Relaxed structures from a DFT study of gaseous Hf(OiPr); name: isopropoxohafnium

They can include metastable forms and fragments. An ion may have rearranged or come apart. Learned potentials proposed many of the starting structures.

The neutral form of Hf(OiPr) (3 C, 7 H, 1 Hf and 1 O atoms, doublet), relaxed in ωB97X-D3(BJ):
12
pbc="F F F"
Hf -0.065 -3.043 1.361
C 0.171 -0.072 -1.354
C -0.456 -0.065 0.032
C 0.184 0.961 0.955
O -0.335 -1.351 0.607
H 1.239 -0.294 -1.28
H -0.298 -0.833 -1.981
H 0.049 0.902 -1.834
H -1.528 0.147 -0.057
H -0.276 0.924 1.944
H 0.062 1.969 0.549
H 1.252 0.754 1.06

The cation of Hf(OiPr) (3 C, 7 H, 1 Hf and 1 O atoms, charge +1, singlet), relaxed in ωB97X-D3(BJ):
12
pbc="F F F"
Hf -3.261 -0.326 -0.154
C 0.533 -0.878 0.91
C -0.101 0.342 0.278
C 0.466 0.715 -1.074
O -1.535 0.06 0.101
H 1.587 -0.67 1.102
H 0.057 -1.125 1.86
H 0.471 -1.737 0.238
H -0.083 1.193 0.961
H 1.518 0.981 -0.955
H -0.056 1.574 -1.5
H 0.403 -0.128 -1.766
